Relaxed surfaces of Nb3AlC2 (P63/mmc)

Miller indices refer to the conventional cell with roughly a = 3.1 Å, c = 19.2 Å. A slab's termination, or an adsorbate's site, needn't be the most stable one. Unless it was free, the lattice is the bulk crystal's, which may come from another functional.

A (10-10) slab with Al2 beyond the crystal's formula (Al18C32Nb48), relaxed in r2SCAN:
98
Lattice="6.225 0 0 0 19.2218 0 0 0 28.2576" pbc="T T F"
Al -0.001 4.805 7.586
Al 3.11 4.805 7.591
Nb 1.554 2.629 8.498
Nb 4.668 2.628 8.492
Nb 1.554 6.982 8.498
Nb 4.668 6.983 8.492
C 3.111 1.33 9.103
C 6.223 1.331 9.105
C 3.111 8.281 9.103
C 6.223 8.28 9.105
Nb 1.554 0.128 10.164
Nb 4.668 0.134 10.156
Al 1.553 4.805 10.217
Al 4.671 4.805 10.209
Nb 1.554 9.483 10.164
Nb 4.668 9.477 10.156
Al 4.731 14.416 10.498
C 0.006 10.906 10.881
C 3.105 10.91 10.885
C 0.006 17.927 10.881
C 3.105 17.923 10.885
Nb 3.112 2.594 11.037
Nb 6.224 2.585 11.034
Nb 3.112 7.017 11.037
Nb 6.224 7.025 11.034
Nb 4.67 12.041 11.778
Nb 1.551 12.058 11.807
Nb 1.551 16.775 11.807
Nb 4.67 16.792 11.778
C 1.556 1.332 11.897
C 4.667 1.331 11.899
C 1.556 8.279 11.897
C 4.667 8.28 11.899
Al 0.056 14.416 12.732
Al 3.078 14.416 12.704
Nb 3.116 0.028 12.813
Nb 6.22 0.038 12.827
Al 6.22 4.805 12.828
Nb 3.116 9.583 12.813
Nb 6.22 9.573 12.827
Al 3.116 4.805 12.855
C 1.555 10.95 13.609
C 4.671 10.939 13.638
C 1.555 17.883 13.609
C 4.671 17.893 13.638
Nb 1.563 2.546 13.706
Nb 4.663 2.546 13.704
Nb 1.563 7.065 13.706
Nb 4.663 7.065 13.704
C 0.001 1.339 14.649
C 3.111 1.328 14.62
C 0.001 8.272 14.649
C 3.111 8.282 14.62
Nb 3.118 12.157 14.553
Nb 6.219 12.156 14.552
Nb 3.118 16.676 14.553
Nb 6.219 16.676 14.552
Nb 1.561 9.649 15.43
Nb 4.666 9.639 15.445
Al 1.562 14.416 15.43
Al 4.665 14.416 15.402
Nb 1.561 19.184 15.43
Nb 4.666 19.194 15.445
Al 1.5 4.805 15.526
Al 4.704 4.805 15.554
C 0 10.942 16.36
C 3.114 10.942 16.359
C 0 17.89 16.36
C 3.114 17.891 16.359
Nb 0.005 2.447 16.451
Nb 3.112 2.43 16.48
Nb 0.005 7.164 16.451
Nb 3.112 7.181 16.48
Nb 1.557 12.196 17.224
Nb 4.669 12.205 17.22
Nb 1.557 16.636 17.224
Nb 4.669 16.628 17.22
C 1.55 1.295 17.377
C 4.677 1.299 17.373
C 1.55 8.316 17.377
C 4.677 8.312 17.373
Al 3.05 4.805 17.76
Al 0.004 14.416 18.041
Al 3.111 14.416 18.049
Nb 0.003 9.739 18.093
Nb 3.113 9.745 18.102
Nb 0.003 19.094 18.093
Nb 3.113 19.088 18.102
C 1.558 10.942 19.153
C 4.67 10.941 19.155
C 1.558 17.891 19.153
C 4.67 17.892 19.155
Nb 0.002 12.24 19.759
Nb 3.113 12.239 19.766
Nb 0.002 16.593 19.759
Nb 3.113 16.593 19.766
Al 1.557 14.416 20.671
Al 4.671 14.416 20.667

A (10-10) slab with Al2 beyond the crystal's formula (Al10C16Nb24), relaxed in r2SCAN:
50
Lattice="3.1125 0 0 0 19.2218 0 0 0 28.2576" pbc="T T F"
Al 0 4.805 7.544
Nb 1.556 2.665 8.502
Nb 1.556 6.946 8.502
C 0 1.369 9.111
C 0 8.242 9.111
Nb 1.556 0.161 10.156
Al 1.556 4.805 10.227
Nb 1.556 9.45 10.156
Al 1.556 14.416 10.326
C 0 10.864 10.874
C 0 17.969 10.874
Nb 0 2.603 11.058
Nb 0 7.008 11.058
Nb 1.556 12.034 11.757
Nb 1.556 16.798 11.757
C 1.556 1.348 11.907
C 1.556 8.263 11.907
Al 0 14.416 12.692
Nb 0 0.038 12.815
Nb 0 9.573 12.815
Al 0 4.805 12.861
C 1.556 10.936 13.617
C 1.556 17.897 13.617
Nb 1.556 2.546 13.741
Nb 1.556 7.065 13.741
Nb 0 12.157 14.517
Nb 0 16.676 14.517
C 0 1.325 14.641
C 0 8.286 14.641
Nb 1.556 9.649 15.442
Al 1.556 14.416 15.396
Nb 1.556 19.183 15.442
Al 1.556 4.805 15.565
C 0 10.959 16.35
C 0 17.874 16.35
Nb 0 2.423 16.501
Nb 0 7.187 16.501
Nb 1.556 12.214 17.199
Nb 1.556 16.619 17.199
C 1.556 1.253 17.384
C 1.556 8.358 17.384
Al 0 4.805 17.932
Al 0 14.416 18.031
Nb 0 9.772 18.102
Nb 0 19.061 18.102
C 1.556 10.98 19.147
C 1.556 17.853 19.147
Nb 0 12.276 19.756
Nb 0 16.557 19.756
Al 1.556 14.416 20.713

A (10-10) slab with Nb2 beyond the crystal's formula (Al8C16Nb26), relaxed in r2SCAN:
50
Lattice="3.1125 0 0 0 19.2218 0 0 0 25.562" pbc="T T F"
Nb 0 9.656 7.525
Nb 0 19.177 7.525
Al 0 4.805 7.638
C 1.556 10.974 8.188
C 1.556 17.858 8.188
Nb 1.556 2.531 8.287
Nb 1.556 7.08 8.287
C 0 1.33 9.147
C 0 8.281 9.147
Nb 0 12.112 9.209
Nb 0 16.721 9.209
Nb 1.556 0.026 10.092
Al 1.556 4.805 10.097
Nb 1.556 9.585 10.092
Al 1.556 14.416 10.073
Nb 0 2.557 10.988
Nb 0 7.054 10.988
C 0 10.93 10.968
C 0 17.902 10.968
C 1.556 1.325 11.879
C 1.556 8.286 11.879
Nb 1.556 12.167 11.893
Nb 1.556 16.666 11.893
Nb 0 0 12.781
Al 0 4.805 12.807
Nb 0 9.611 12.781
Al 0 14.416 12.755
Nb 1.556 2.556 13.669
Nb 1.556 7.055 13.669
C 1.556 10.936 13.683
C 1.556 17.897 13.683
C 0 1.32 14.594
C 0 8.291 14.594
Nb 0 12.168 14.574
Nb 0 16.665 14.574
Al 1.556 4.805 15.489
Nb 1.556 9.637 15.47
Al 1.556 14.416 15.465
Nb 1.556 19.196 15.47
Nb 0 2.501 16.353
Nb 0 7.11 16.353
C 0 10.94 16.415
C 0 17.892 16.415
Nb 1.556 12.142 17.275
Nb 1.556 16.691 17.275
C 1.556 1.363 17.375
C 1.556 8.248 17.375
Al 0 14.416 17.924
Nb 0 0.045 18.037
Nb 0 9.566 18.037

A (10-10) slab with Al7Nb7 beyond the crystal's formula (Al20C26Nb46), relaxed in r2SCAN:
92
Lattice="3.1125 0 0 0 38.4436 0 0 0 25.562" pbc="T T F"
Nb 0.034 9.717 7.593
Al 0.034 23.994 7.601
Al 0.034 4.81 7.687
Al 1.59 14.468 7.93
Al 1.59 33.688 7.882
Nb 1.59 7.126 8.33
C 1.59 10.998 8.253
Nb 1.59 2.542 8.429
Nb 1.59 21.733 8.416
Nb 1.59 26.27 8.373
C 0.034 1.239 9.041
C 0.034 20.428 9.031
C 0.034 27.588 8.96
C 0.034 8.343 9.191
Nb 0.034 12.241 9.221
Nb 0.034 31.67 9.269
Nb 0.034 35.67 9.316
Nb 0.034 16.407 9.367
Nb 1.59 28.836 9.962
Nb 1.59 0.011 10.055
Al 1.59 4.879 10.136
Nb 1.59 19.203 10.05
Al 1.59 24.013 10.105
Nb 1.59 9.65 10.16
Al 1.59 14.379 10.499
Al 1.59 33.668 10.451
Nb 0.034 2.557 10.944
Nb 0.034 21.75 10.938
Nb 0.034 26.292 10.888
C 0.034 30.23 10.854
C 0.034 37.068 10.94
Nb 0.034 7.116 11.011
C 0.034 17.835 10.96
C 0.034 10.975 11.051
C 1.59 27.577 11.711
C 1.59 1.27 11.791
C 1.59 20.478 11.786
C 1.59 8.326 11.922
Nb 1.59 31.363 11.879
Nb 1.59 12.114 12.017
Nb 1.59 16.708 11.974
Nb 1.59 35.948 11.961
Al 0.034 24.033 12.642
Al 0.034 4.81 12.703
Nb 0.034 28.861 12.667
Nb 0.034 0 12.781
Nb 0.034 19.222 12.781
Nb 0.034 9.583 12.895
Al 0.034 14.411 12.92
Al 0.034 33.634 12.859
Nb 1.59 26.33 13.545
Nb 1.59 2.496 13.601
Nb 1.59 21.736 13.588
C 1.59 30.118 13.64
Nb 1.59 7.08 13.683
C 1.59 17.966 13.776
C 1.59 37.174 13.771
C 1.59 10.867 13.851
C 0.034 27.469 14.511
C 0.034 1.376 14.622
Nb 0.034 16.694 14.624
C 0.034 20.609 14.602
Nb 0.034 31.328 14.551
Nb 0.034 35.886 14.618
C 0.034 8.213 14.708
Nb 0.034 12.152 14.674
Al 1.59 4.775 15.111
Al 1.59 24.065 15.063
Nb 1.59 28.793 15.402
Al 1.59 33.564 15.426
Al 1.59 14.431 15.457
Nb 1.59 19.241 15.512
Nb 1.59 38.433 15.507
Nb 1.59 9.607 15.6
Nb 0.034 2.774 16.246
Nb 0.034 22.037 16.195
Nb 0.034 6.773 16.293
Nb 0.034 26.203 16.341
C 0.034 30.101 16.371
C 0.034 18.016 16.531
C 0.034 37.204 16.521
C 0.034 10.855 16.602
Nb 1.59 16.711 17.146
Nb 1.59 35.902 17.133
Nb 1.59 12.173 17.189
Nb 1.59 31.318 17.232
C 1.59 27.446 17.309
Al 1.59 23.975 17.632
Al 1.59 4.756 17.68
Al 0.034 33.633 17.875
Al 0.034 14.449 17.961
Nb 0.034 28.727 17.969

A (10-10) slab with Al2Nb2 beyond the crystal's formula (Al10C16Nb26), relaxed in r2SCAN:
52
Lattice="3.1125 0 0 0 19.2218 0 0 0 25.562" pbc="T T F"
Nb 3.053 9.646 7.528
Nb 3.053 19.186 7.528
Al 3.053 4.805 7.601
Al 1.496 14.416 7.814
C 1.496 10.937 8.171
C 1.496 17.895 8.171
Nb 1.496 2.539 8.294
Nb 1.496 7.072 8.294
C 3.053 1.317 9.145
C 3.053 8.294 9.145
Nb 3.053 12.191 9.122
Nb 3.053 16.642 9.122
Al 1.496 4.805 10.067
Nb 1.496 9.616 10.09
Nb 1.496 19.217 10.09
Al 1.496 14.416 10.349
Nb 3.053 2.536 10.982
Nb 3.053 7.075 10.982
C 3.053 10.957 10.959
C 3.053 17.876 10.959
C 1.496 1.313 11.876
C 1.496 8.298 11.876
Nb 1.496 12.147 11.887
Nb 1.496 16.686 11.887
Al 3.053 4.805 12.703
Nb 3.053 0 12.781
Nb 3.053 9.611 12.781
Al 3.053 14.416 12.859
Nb 1.496 2.536 13.675
Nb 1.496 7.075 13.675
C 1.496 10.924 13.686
C 1.496 17.909 13.686
C 3.053 1.346 14.603
C 3.053 8.265 14.603
Nb 3.053 12.147 14.58
Nb 3.053 16.686 14.58
Al 1.496 4.805 15.213
Nb 1.496 0.005 15.472
Nb 1.496 9.606 15.472
Al 1.496 14.416 15.495
Nb 3.053 2.58 16.44
Nb 3.053 7.031 16.44
C 3.053 10.928 16.417
C 3.053 17.905 16.417
Nb 1.496 12.149 17.268
Nb 1.496 16.683 17.268
C 1.496 1.326 17.391
C 1.496 8.284 17.391
Al 1.496 4.805 17.748
Nb 3.053 0.036 18.035
Nb 3.053 9.575 18.035
Al 3.053 14.416 17.961

A (10-10) slab with Al4Nb4 beyond the crystal's formula (Al12C16Nb28), relaxed in r2SCAN:
56
Lattice="3.1125 0 0 0 19.2218 0 0 0 28.2576" pbc="T T F"
Al 0.056 4.805 7.632
Al 1.612 14.416 7.9
Nb 1.612 2.566 8.452
Nb 1.612 7.045 8.452
C 0.056 1.253 9.045
C 0.056 8.358 9.045
Nb 0.056 12.407 9.301
Nb 0.056 16.426 9.301
Nb 1.612 0.005 10.038
Nb 1.612 9.606 10.038
Al 1.612 4.805 10.181
Al 1.612 14.416 10.462
C 0.056 11.012 10.913
C 0.056 17.821 10.913
Nb 0.056 2.535 10.983
Nb 0.056 7.076 10.983
C 1.612 1.257 11.808
C 1.612 8.353 11.808
Nb 1.612 12.138 11.938
Nb 1.612 16.695 11.938
Al 0.056 4.805 12.745
Nb 0.056 9.648 12.755
Nb 0.056 19.184 12.755
Al 0.056 14.416 12.898
Nb 1.612 2.528 13.635
Nb 1.612 7.083 13.635
C 1.612 10.918 13.72
C 1.612 17.914 13.72
C 0.056 1.307 14.537
C 0.056 8.304 14.537
Nb 0.056 12.139 14.622
Nb 0.056 16.694 14.622
Al 1.612 4.805 15.36
Nb 1.612 0.038 15.503
Nb 1.612 9.573 15.503
Al 1.612 14.416 15.513
Nb 0.056 2.527 16.319
Nb 0.056 7.084 16.319
C 0.056 10.868 16.45
C 0.056 17.964 16.45
C 1.612 1.401 17.344
C 1.612 8.21 17.344
Nb 1.612 12.146 17.275
Nb 1.612 16.687 17.275
Al 0.056 4.805 17.795
Al 0.056 14.416 18.077
Nb 0.056 9.615 18.22
Nb 0.056 19.217 18.22
Nb 1.612 2.796 18.956
Nb 1.612 6.815 18.956
C 1.612 10.864 19.213
C 1.612 17.969 19.213
Nb 0.056 12.177 19.805
Nb 0.056 16.656 19.805
Al 0.056 4.805 20.358
Al 1.612 14.416 20.625

A (10-10) slab with Al3Nb3 beyond the crystal's formula (Al10C14Nb24), relaxed in r2SCAN:
48
Lattice="3.1125 0 0 0 19.2218 0 0 0 25.562" pbc="T T F"
Nb 0 9.698 7.523
Al 0 4.782 7.645
Al 1.556 14.507 7.877
C 1.556 10.991 8.171
Nb 1.556 7.1 8.276
Nb 1.556 2.523 8.422
C 0 1.227 9.044
C 0 8.327 9.123
Nb 0 12.239 9.14
Nb 0 16.445 9.338
Nb 1.556 0.001 10.058
Al 1.556 4.863 10.096
Nb 1.556 9.649 10.08
Al 1.556 14.407 10.437
Nb 0 2.556 10.946
Nb 0 7.109 10.955
C 0 10.979 10.962
C 0 17.847 10.954
C 1.556 1.273 11.792
C 1.556 8.319 11.854
Nb 1.556 12.142 11.919
Nb 1.556 16.713 11.958
Al 0 4.817 12.681
Nb 0 0 12.781
Nb 0 9.611 12.781
Al 0 14.404 12.881
Nb 1.556 2.509 13.604
Nb 1.556 7.08 13.643
C 1.556 10.903 13.708
C 1.556 17.949 13.77
C 0 1.374 14.608
C 0 8.243 14.6
Nb 0 12.113 14.607
Nb 0 16.666 14.617
Al 1.556 4.815 15.125
Nb 1.556 -0.001 15.504
Nb 1.556 9.573 15.482
Al 1.556 14.358 15.466
Nb 0 2.777 16.224
Nb 0 6.982 16.422
C 0 10.895 16.439
C 0 17.995 16.518
Nb 1.556 16.699 17.14
Nb 1.556 12.122 17.286
C 1.556 8.23 17.391
Al 1.556 4.715 17.685
Al 0 14.44 17.917
Nb 0 9.524 18.039

A (10-10) slab with C4Nb6 beyond the crystal's formula (Al14C32Nb48), relaxed in r2SCAN:
94
Lattice="6.225 0 0 0 19.2218 0 0 0 28.2576" pbc="T T F"
Al 0 4.805 8.026
Nb 1.56 2.521 8.483
Nb 4.663 2.522 8.483
Nb 1.56 7.089 8.483
Nb 4.663 7.089 8.483
C 3.112 1.244 9.106
C 6.224 1.266 9.084
C 6.224 8.344 9.084
C 3.112 8.367 9.106
Al 1.707 4.805 10.136
Al 4.519 4.805 10.138
Nb 1.558 0.055 10.182
Nb 4.666 0.055 10.182
Nb 1.558 9.556 10.182
Nb 4.666 9.556 10.182
C 0 10.996 10.909
C 3.113 10.988 10.918
C 0 17.837 10.909
C 3.113 17.844 10.918
Nb 3.113 2.537 10.987
Nb 0 2.595 10.961
Nb 0 7.016 10.961
Nb 3.113 7.074 10.987
C 1.544 1.301 11.872
C 4.681 1.301 11.872
C 1.544 8.31 11.872
C 4.681 8.31 11.872
Nb 1.555 12.086 11.878
Nb 4.67 12.088 11.876
Nb 1.555 16.746 11.878
Nb 4.67 16.745 11.876
Nb 0 0.014 12.823
Nb 3.113 0.012 12.83
Al 0.002 4.805 12.784
Al 3.11 4.805 12.792
Nb 0 9.597 12.823
Nb 3.113 9.599 12.83
Al 0.003 14.416 12.762
Al 3.11 14.416 12.757
Nb 4.671 2.552 13.65
Nb 4.671 7.059 13.65
Nb 1.554 2.549 13.652
Nb 1.554 7.062 13.652
C 1.558 10.949 13.655
C 4.667 10.952 13.651
C 1.558 17.883 13.655
C 4.667 17.881 13.651
C 3.114 1.341 14.606
C 6.223 1.338 14.603
C 3.114 8.27 14.606
C 6.223 8.272 14.603
Nb 0.002 12.16 14.606
Nb 3.111 12.163 14.608
Nb 0.002 16.673 14.606
Nb 3.111 16.67 14.608
Nb 1.557 9.625 15.435
Nb 4.668 9.622 15.428
Nb 1.557 19.208 15.435
Nb 4.668 19.21 15.428
Al 1.553 4.805 15.496
Al 4.672 4.805 15.501
Al 1.554 14.416 15.474
Al 4.671 14.416 15.466
Nb 0.001 2.475 16.38
Nb 3.111 2.477 16.381
Nb 0.001 7.135 16.38
Nb 3.111 7.134 16.381
C 0.012 10.912 16.386
C 3.1 10.912 16.386
C 0.012 17.921 16.386
C 3.1 17.921 16.386
C 1.556 1.385 17.349
C 4.669 1.377 17.34
C 1.556 8.226 17.349
C 4.669 8.233 17.34
Nb 4.668 12.148 17.27
Nb 1.556 12.206 17.296
Nb 1.556 16.627 17.296
Nb 4.668 16.685 17.27
Nb 3.115 9.665 18.075
Nb 6.223 9.666 18.075
Al 3.262 14.416 18.12
Al 6.074 14.416 18.122
Nb 3.115 19.167 18.075
Nb 6.223 19.166 18.075
C 1.557 10.877 19.174
C 4.669 10.855 19.152
C 1.557 17.955 19.174
C 4.669 17.977 19.152
Nb 3.118 12.133 19.774
Nb 6.221 12.132 19.774
Nb 3.118 16.7 19.774
Nb 6.221 16.7 19.774
Al 1.556 14.416 20.231
